Relaxed point defects in Nb4N5 (I4/m)

Each is one defect in a periodic cell, named by the atoms that it adds and removes. Nearby atoms may have rearranged, and its site needn't be the most stable one. Unless it was free, the lattice is the bulk crystal's, which may come from another functional.

Cu in place of one Nb atom (CuN40Nb31), relaxed in r2SCAN:
72
Lattice="-6.8792 6.8792 0 -6.8792 -6.8792 0 6.8792 0 8.5596" pbc="T T T"
Nb -7.563 -1.999 0
N -4.048 1.386 0.002
N -8.216 2.763 0
Cu -6.377 -5.182 0.177
Nb -4.179 -5.364 2.089
N -3.457 -3.425 2.133
Nb -5.416 -2.691 2.052
N -0.631 -2.14 2.132
Nb -9.587 -1.496 2.107
N -4.749 -0.622 2.143
N -9.002 0.634 2.113
N -6.231 2.126 2.107
Nb -1.422 2.724 2.111
N -3.408 3.435 2.144
N -4.748 6.247 2.121
N -6.19 -4.7 2.187
N -7.509 -2.102 2.158
Nb -2.712 -1.492 2.182
N -2.104 0.647 2.15
Nb -4.143 1.488 2.192
Nb -8.385 2.722 2.197
Nb -5.355 4.161 2.16
N -4.083 -5.543 4.239
Nb -0.717 -1.935 4.23
Nb -6.152 1.967 4.235
N -1.318 -4.073 4.3
N -5.569 -2.788 4.28
Nb -7.597 -1.94 4.327
N -2.804 -1.309 4.304
Nb -4.927 -0.718 4.299
Nb 1.955 -0.72 4.262
N -6.872 0.008 4.281
N 0.011 0.011 4.279
Nb -8.824 0.724 4.258
Nb -1.941 0.724 4.308
N -4.083 1.339 4.315
Nb 0.734 1.969 4.334
N -1.314 2.803 4.257
N -5.571 4.089 4.279
N -2.805 5.568 4.253
N -2.099 -6.234 6.409
Nb -1.368 -4.176 6.441
N -3.391 -3.452 6.417
Nb -5.347 -2.724 6.401
N -0.631 -2.105 6.399
Nb -2.714 -1.511 6.449
N -4.746 -0.634 6.433
N 2.132 -0.622 6.415
N -2.12 0.633 6.443
Nb 2.741 1.502 6.377
N 0.642 2.122 6.444
N -6.191 2.167 6.395
Nb -1.515 2.725 6.367
N -3.463 3.45 6.422
N -0.631 4.736 6.424
Nb -2.715 5.383 6.375
Nb 1.459 -2.695 6.505
Nb -4.194 1.512 6.456
Nb 0.747 1.975 8.546
N -1.317 -4.079 8.557
N 1.373 -2.72 8.556
N -2.776 -1.325 8.558
N 4.121 -1.273 8.558
Nb -5.028 -0.675 8.555
Nb 1.976 -0.642 8.556
N 0.029 -0.009 8.556
Nb -1.907 0.718 8.551
Nb 4.861 0.797 8.554
N -4.058 1.261 8.555
N 1.3 4.133 8.559
Nb -0.821 4.775 8.555
N -0.045 6.714 8.552

Cu in place of one N atom (CuN39Nb32), relaxed in r2SCAN:
72
Lattice="-6.8792 6.8792 0 -6.8792 -6.8792 0 6.8792 0 8.5596" pbc="T T T"
Nb -6.192 -4.933 0.002
N -8.211 -4.072 0
Cu -4.118 -3.192 0.001
Nb -7.617 -2.027 0.001
N -9.628 -1.306 0.001
N -2.798 -1.311 0.001
Nb -11.82 -0.717 0.001
Nb -4.938 -0.627 0.001
N -6.903 -0.01 0.001
N -0.014 -0.015 0.002
Nb -1.95 0.751 0.003
N -10.964 1.304 0.001
N -4.1 1.372 0.001
Nb -6.182 1.96 0.002
N -8.222 2.812 0.003
N -5.555 4.079 0.001
Nb -7.622 4.932 0.002
N -6.271 -4.775 2.122
N -3.456 -3.424 2.125
N -7.539 -2.117 2.14
Nb -2.719 -1.487 2.149
N -4.789 -0.645 2.136
N -9.01 0.636 2.137
N -2.151 0.639 2.139
Nb -4.202 1.468 2.122
N -3.465 3.44 2.135
Nb -5.405 4.175 2.081
Nb -4.177 -5.382 2.159
Nb -5.468 -2.693 2.219
N -0.656 -2.112 2.16
Nb -9.612 -1.492 2.16
N -6.257 2.135 2.151
Nb -8.36 2.71 2.151
Nb -1.525 2.718 2.159
N -4.758 6.247 2.163
Nb -4.964 -0.7 4.241
Nb 0.718 1.997 4.232
N -5.569 4.097 4.234
N -4.096 -5.542 4.279
N -1.34 -4.069 4.281
N -5.569 -2.783 4.328
Nb -7.59 -1.926 4.255
Nb -0.711 -1.925 4.307
N -2.815 -1.317 4.269
Nb 1.914 -0.699 4.32
N -6.898 0.029 4.278
N -0.019 0.03 4.286
Nb -8.85 0.723 4.274
Nb -1.972 0.723 4.288
N -4.097 1.337 4.283
Nb -6.161 1.997 4.331
N -1.339 2.81 4.281
N -2.814 5.561 4.293
Nb 1.412 -2.693 6.343
N -2.151 -6.24 6.425
Nb -1.525 -4.162 6.401
N -3.465 -3.44 6.427
N -0.66 -2.118 6.422
Nb -2.733 -1.493 6.402
N -4.757 -0.633 6.4
N 2.09 -0.645 6.425
N -2.13 0.635 6.423
Nb -4.177 1.499 6.403
Nb 2.677 1.467 6.439
N -6.271 2.104 6.44
N 0.622 2.135 6.413
Nb -1.481 2.71 6.414
N -3.455 3.457 6.436
N -0.656 4.767 6.404
Nb -2.718 5.394 6.411
Nb -5.405 -2.704 6.481
Nb -1.942 0.718 8.558
